Relaxed surfaces of CrCuO2 (R-3m)

Miller indices refer to the conventional cell with roughly a = 3.0 Å, c = 17.1 Å. A slab's termination, or an adsorbate's site, needn't be the most stable one. Unless it was free, the lattice is the bulk crystal's, which may come from another functional.

A (01-12) slab (8 Cr, 8 Cu and 16 O atoms), relaxed in r2SCAN:
32
Lattice="5.9656 0 0 0 5.8957 0 0 0 22.7255" pbc="T T F"
O 3.943 0.023 7.232
O 3.943 2.971 7.232
Cu 2.208 0.021 7.779
Cr 5.044 1.497 7.754
Cu 2.208 2.969 7.779
Cr 5.044 4.445 7.754
O 0.404 0.023 8.164
O 0.404 2.971 8.164
O 4.737 1.459 9.643
O 4.737 4.406 9.643
Cu 2.959 1.458 10.113
Cr 0.01 2.933 10.123
Cu 2.959 4.406 10.113
Cr 0.01 5.881 10.123
O 1.212 1.46 10.667
O 1.212 4.408 10.667
O 5.501 0.014 12.058
O 5.501 2.961 12.058
Cu 3.754 0.016 12.612
Cr 0.737 1.489 12.603
Cu 3.754 2.964 12.612
Cr 0.737 4.437 12.603
O 1.976 0.015 13.082
O 1.976 2.963 13.082
O 0.344 1.451 14.562
O 0.344 4.399 14.562
Cu 4.505 1.453 14.947
Cu 4.505 4.4 14.947
Cr 1.669 2.925 14.971
Cr 1.669 5.872 14.971
O 2.77 1.451 15.494
O 2.77 4.399 15.494

A (01-12) slab with O added as an adsorbate (8 Cr, 8 Cu and 17 O atoms, net moment 2 μB), relaxed in r2SCAN with the first 18 atoms held:
33
Lattice="0 5.8957 0 -5.9656 0 0 0 0 22.7255" pbc="T T F"
O -2.023 0.023 5.982
O -2.023 2.971 5.982
Cu -3.758 0.021 6.529
Cr -0.922 1.497 6.504
Cu -3.758 2.969 6.529
Cr -0.922 4.445 6.504
O -5.562 0.023 6.914
O -5.562 2.971 6.914
O -1.228 1.459 8.393
O -1.228 4.406 8.393
Cu -3.007 1.458 8.863
Cr -5.955 2.933 8.873
Cu -3.007 4.406 8.863
Cr -5.955 5.881 8.873
O -4.753 1.46 9.417
O -4.753 4.408 9.417
O -0.465 0.014 10.808
O -0.465 2.961 10.808
Cu -2.24 0.016 11.34
Cu -2.212 2.963 11.344
Cr -5.206 4.462 11.343
Cr -5.206 1.463 11.355
O -3.987 2.967 11.833
O -4.006 0.014 11.855
O -5.635 1.448 13.303
O -5.627 4.441 13.296
Cu -1.494 1.397 13.625
Cu -1.49 4.491 13.615
Cr -4.341 2.94 13.693
O -3.241 1.41 14.144
O -3.237 4.473 14.143
Cr -4.45 5.886 14.074
O -5.115 5.891 15.486

A (01-12) slab with CO added as an adsorbate (1 C, 8 Cr, 8 Cu and 17 O atoms), relaxed in r2SCAN with the first 18 atoms held:
34
Lattice="0 5.8957 0 -5.9656 0 0 0 0 22.7255" pbc="T T F"
O -2.023 0.023 5.982
O -2.023 2.971 5.982
Cu -3.758 0.021 6.529
Cr -0.922 1.497 6.504
Cu -3.758 2.969 6.529
Cr -0.922 4.445 6.504
O -5.562 0.023 6.914
O -5.562 2.971 6.914
O -1.228 1.459 8.393
O -1.228 4.406 8.393
Cu -3.007 1.458 8.863
Cr -5.955 2.933 8.873
Cu -3.007 4.406 8.863
Cr -5.955 5.881 8.873
O -4.753 1.46 9.417
O -4.753 4.408 9.417
O -0.465 0.014 10.808
O -0.465 2.961 10.808
Cu -2.214 2.964 11.349
Cr -5.221 4.447 11.348
Cu -2.222 0.013 11.36
Cr -5.221 1.48 11.355
O -3.992 2.964 11.821
O -3.99 0.013 11.879
O -5.647 1.464 13.303
O -5.645 4.395 13.298
Cu -1.484 1.456 13.679
Cr -4.31 2.929 13.702
Cu -1.483 4.405 13.674
Cr -4.386 5.878 13.823
O -3.212 1.469 14.232
O -3.211 4.391 14.228
C -4.929 5.874 15.815
O -5.141 5.873 16.925

A (01-12) slab with CO added as an adsorbate (1 C, 8 Cr, 8 Cu and 17 O atoms), relaxed in r2SCAN with the first 18 atoms held:
34
Lattice="0 5.8957 0 -5.9656 0 0 0 0 22.7255" pbc="T T F"
O -2.023 0.023 5.982
O -2.023 2.971 5.982
Cu -3.758 0.021 6.529
Cr -0.922 1.497 6.504
Cu -3.758 2.969 6.529
Cr -0.922 4.445 6.504
O -5.562 0.023 6.914
O -5.562 2.971 6.914
O -1.228 1.459 8.393
O -1.228 4.406 8.393
Cu -3.007 1.458 8.863
Cr -5.955 2.933 8.873
Cu -3.007 4.406 8.863
Cr -5.955 5.881 8.873
O -4.753 1.46 9.417
O -4.753 4.408 9.417
O -0.465 0.014 10.808
O -0.465 2.961 10.808
Cu -2.213 0.015 11.356
Cr -5.226 1.493 11.351
Cu -2.214 2.963 11.368
Cr -5.226 4.433 11.355
O -3.993 0.016 11.823
O -3.989 2.962 11.865
O -5.639 1.45 13.305
O -5.64 4.404 13.308
Cu -1.481 1.444 13.672
Cu -1.482 4.413 13.675
Cr -4.303 5.874 13.707
Cr -4.346 2.927 13.763
O -3.208 1.444 14.239
O -3.208 4.41 14.242
O -5.075 2.921 15.932
C -5.417 2.922 17.009

A (01-12) slab (8 Cr, 8 Cu and 16 O atoms), relaxed in HSE06+D4 with the first 18 atoms held:
32
Lattice="0 5.8957 0 -5.9656 0 0 0 0 22.7255" pbc="T T F"
O -2.023 0.023 5.982
O -2.023 2.971 5.982
Cu -3.758 0.021 6.529
Cr -0.922 1.497 6.504
Cu -3.758 2.969 6.529
Cr -0.922 4.445 6.504
O -5.562 0.023 6.914
O -5.562 2.971 6.914
O -1.228 1.459 8.393
O -1.228 4.406 8.393
Cu -3.007 1.458 8.863
Cr -5.955 2.933 8.873
Cu -3.007 4.406 8.863
Cr -5.955 5.881 8.873
O -4.753 1.46 9.417
O -4.753 4.408 9.417
O -0.465 0.014 10.808
O -0.465 2.961 10.808
Cu -2.225 0.013 11.317
Cr -5.232 1.487 11.335
Cu -2.225 2.961 11.317
Cr -5.232 4.435 11.335
O -4.004 0.013 11.799
O -4.004 2.961 11.799
O -5.591 1.458 13.289
O -5.591 4.406 13.289
Cu -1.427 1.459 13.715
Cr -4.278 2.931 13.682
Cu -1.427 4.407 13.715
Cr -4.278 5.879 13.682
O -3.188 1.457 14.2
O -3.188 4.405 14.2

A (01-12) slab with O added as an adsorbate (8 Cr, 8 Cu and 17 O atoms, net moment 2 μB), relaxed in HSE06+D4 with the first 18 atoms held:
33
Lattice="0 5.8957 0 -5.9656 0 0 0 0 22.7255" pbc="T T F"
O -2.023 0.023 5.982
O -2.023 2.971 5.982
Cu -3.758 0.021 6.529
Cr -0.922 1.497 6.504
Cu -3.758 2.969 6.529
Cr -0.922 4.445 6.504
O -5.562 0.023 6.914
O -5.562 2.971 6.914
O -1.228 1.459 8.393
O -1.228 4.406 8.393
Cu -3.007 1.458 8.863
Cr -5.955 2.933 8.873
Cu -3.007 4.406 8.863
Cr -5.955 5.881 8.873
O -4.753 1.46 9.417
O -4.753 4.408 9.417
O -0.465 0.014 10.808
O -0.465 2.961 10.808
Cu -2.252 0.012 11.297
Cr -5.21 1.462 11.335
Cu -2.226 2.962 11.291
Cr -5.21 4.46 11.326
O -4.017 0.011 11.827
O -3.998 2.964 11.796
O -5.595 1.458 13.286
O -5.588 4.439 13.28
Cr -4.312 2.945 13.648
Cu -1.445 4.471 13.648
Cu -1.449 1.425 13.654
Cr -4.414 5.891 14.011
O -3.225 1.414 14.099
O -3.221 4.478 14.099
O -5.055 5.893 15.411

A (01-12) slab with CO added as an adsorbate (1 C, 8 Cr, 8 Cu and 17 O atoms), relaxed in HSE06+D4 with the first 18 atoms held:
34
Lattice="0 5.8957 0 -5.9656 0 0 0 0 22.7255" pbc="T T F"
O -2.023 0.023 5.982
O -2.023 2.971 5.982
Cu -3.758 0.021 6.529
Cr -0.922 1.497 6.504
Cu -3.758 2.969 6.529
Cr -0.922 4.445 6.504
O -5.562 0.023 6.914
O -5.562 2.971 6.914
O -1.228 1.459 8.393
O -1.228 4.406 8.393
Cu -3.007 1.458 8.863
Cr -5.955 2.933 8.873
Cu -3.007 4.406 8.863
Cr -5.955 5.881 8.873
O -4.753 1.46 9.417
O -4.753 4.408 9.417
O -0.465 0.014 10.808
O -0.465 2.961 10.808
Cu -2.234 0.012 11.308
Cr -5.226 1.48 11.336
Cu -2.228 2.961 11.298
Cr -5.227 4.443 11.333
O -4.001 0.012 11.829
O -4.003 2.962 11.787
O -5.608 1.468 13.286
O -5.606 4.401 13.283
Cu -1.44 1.466 13.706
Cr -4.278 2.934 13.663
Cu -1.439 4.406 13.704
Cr -4.344 5.883 13.755
O -3.193 1.475 14.198
O -3.193 4.394 14.196
C -4.846 5.88 15.822
O -5 5.878 16.931
